Relaxed point defects in SnGeTe2 (Pm)

Each is one defect in a periodic cell, named by the atoms that it adds and removes. Nearby atoms may have rearranged, and its site needn't be the most stable one. Unless it was free, the lattice is the bulk crystal's, which may come from another functional.

One interstitial Ge atom (Ge13Sn12Te24), loosely relaxed in r2SCAN+rVV10:
49
Lattice="4.7616 -8.6398 -6.2133 4.7616 8.6398 -6.2133 3.9105 0 12.4682" pbc="T T T"
Ge 7.044 -2.326 -9.168
Te 8.697 -0.015 -8.996
Te 7.025 -2.16 -6.337
Te 7.013 2.231 -6.273
Sn 4.799 -4.358 -6.228
Sn 4.774 4.36 -6.177
Sn 9.226 0.004 -6.07
Te 4.693 -4.241 -3.182
Te 4.748 0.11 -3.158
Te 4.696 4.471 -3.171
Ge 7.266 -6.586 -3.069
Te 9.101 0.109 -2.981
Ge 6.655 -2.24 -2.949
Ge 6.836 1.956 -2.943
Ge 6.841 6.133 -2.922
Te 2.351 -2.177 -0.386
Te 6.845 -6.489 -0.33
Te 2.392 2.259 -0.334
Te 6.801 6.549 -0.195
Sn 4.527 -4.362 -0.072
Te 6.742 -2.114 -0.146
Te 11.322 -2.049 -0.147
Sn 0.126 -0.078 -0.094
Te 6.768 2.191 -0.1
Te 11.263 2.155 -0.139
Sn 8.939 -4.331 0.038
Sn 4.48 -0.008 0.006
Sn 8.962 4.275 0.006
Sn 8.974 0.018 0.079
Sn 4.528 4.342 0.085
Ge 1.496 -0.136 2.306
Te 4.442 -4.219 3.039
Te 8.897 4.532 3.02
Te 8.734 -4.349 3.093
Te 4.696 0.251 3.052
Te 4.524 4.486 3.075
Te 8.823 0.177 3.153
Ge 6.486 -6.577 3.314
Ge 6.569 -2.393 3.253
Ge 6.656 2.158 3.258
Ge 6.518 6.43 3.285
Ge 10.766 2.176 3.377
Te 6.513 -2.17 6.053
Te 6.516 2.251 6.093
Sn 4.268 -0.004 6.22
Sn 8.662 -0.032 6.26
Te 4.179 0.119 9.245
Ge 6.321 -2.368 9.312
Ge 6.172 2.038 9.378

One interstitial Ge atom (Ge13Sn12Te24, charge -2), loosely relaxed in r2SCAN+rVV10:
49
Lattice="4.7616 -8.6398 -6.2133 4.7616 8.6398 -6.2133 3.9105 0 12.4682" pbc="T T T"
Ge 7.056 -2.388 -9.176
Te 8.514 0.028 -8.908
Te 6.974 -2.168 -6.307
Sn 4.832 -4.374 -6.207
Sn 4.771 4.365 -6.171
Sn 9.326 0.062 -6.075
Te 6.96 2.246 -6.126
Te 4.731 -4.291 -3.177
Te 4.78 0.087 -3.174
Te 4.687 4.612 -3.186
Ge 7.207 -6.598 -3.12
Te 9.271 -4.068 -3.131
Ge 6.907 6.288 -3.148
Ge 6.687 -2.339 -2.955
Ge 6.856 1.939 -2.998
Te 9.071 0.141 -2.949
Te 2.38 -2.183 -0.352
Te 2.421 2.231 -0.375
Te 6.832 -6.521 -0.339
Te 6.777 6.567 -0.322
Sn 4.523 -4.402 -0.074
Te 6.755 -2.149 -0.109
Sn 0.181 -0.016 -0.087
Te 6.744 2.239 -0.092
Sn 9.006 -4.322 0.046
Te 11.234 -2.055 -0.044
Sn 4.512 -0.023 0.001
Sn 8.959 4.306 0.014
Sn 8.954 0.039 0.101
Te 11.236 2.158 0.073
Sn 4.539 4.384 0.06
Ge 1.289 -0.073 2.393
Te 4.63 -4.45 3.046
Te 4.663 0.248 3.006
Te 8.835 4.602 3.02
Te 8.783 -4.429 3.103
Ge 6.649 -2.546 3.172
Te 8.743 0.249 3.161
Ge 6.61 2.161 3.187
Ge 10.706 2.21 3.421
Ge 6.473 6.504 3.369
Ge 6.445 -6.556 3.451
Te 6.542 -2.198 5.996
Te 6.512 2.246 6.076
Sn 4.282 -0.051 6.165
Sn 8.661 -0.043 6.239
Te 4.371 0.034 9.145
Ge 6.236 -2.278 9.287
Ge 6.32 1.932 9.29

One interstitial Ge atom (Ge13Sn12Te24, charge -1, atomic moments summing to 0.6 μB), relaxed in r2SCAN+rVV10:
49
Lattice="4.7616 -8.6398 -6.2133 4.7616 8.6398 -6.2133 3.9105 0 12.4682" pbc="T T T"
Ge 7.056 -2.353 -9.181
Te 8.587 0.022 -8.968
Te 7.003 -2.164 -6.332
Sn 4.818 -4.359 -6.213
Te 6.986 2.25 -6.203
Sn 4.762 4.359 -6.177
Sn 9.264 0.04 -6.09
Te 4.7 -4.258 -3.183
Te 4.76 0.095 -3.171
Te 4.673 4.543 -3.181
Ge 7.252 -6.61 -3.093
Ge 6.668 -2.282 -2.95
Te 9.083 0.126 -2.977
Ge 6.83 1.943 -2.976
Ge 6.866 6.192 -3.038
Te 2.401 2.24 -0.353
Te 6.842 -6.51 -0.336
Te 2.374 -2.19 -0.348
Te 6.785 6.554 -0.273
Sn 4.548 -4.386 -0.066
Te 6.754 -2.127 -0.131
Te 11.272 -2.046 -0.098
Sn 0.181 -0.064 -0.073
Te 6.759 2.215 -0.11
Sn 8.971 -4.327 0.038
Sn 4.499 -0.012 0.013
Te 11.263 2.152 -0.05
Sn 8.97 4.29 0.008
Sn 8.972 0.041 0.087
Sn 4.531 4.361 0.08
Ge 1.385 -0.11 2.38
Te 4.579 -4.36 3.034
Te 4.685 0.24 3.032
Te 8.869 4.566 3.013
Te 8.77 -4.396 3.094
Te 4.505 4.543 3.081
Ge 6.617 -2.481 3.21
Te 8.781 0.233 3.15
Ge 6.637 2.153 3.233
Ge 6.47 6.489 3.329
Ge 6.463 -6.543 3.368
Ge 10.731 2.217 3.397
Te 6.532 -2.18 6.023
Te 6.506 2.241 6.087
Sn 4.27 -0.03 6.22
Sn 8.665 -0.035 6.249
Te 4.272 0.066 9.216
Ge 6.291 -2.335 9.321
Ge 6.216 1.987 9.338
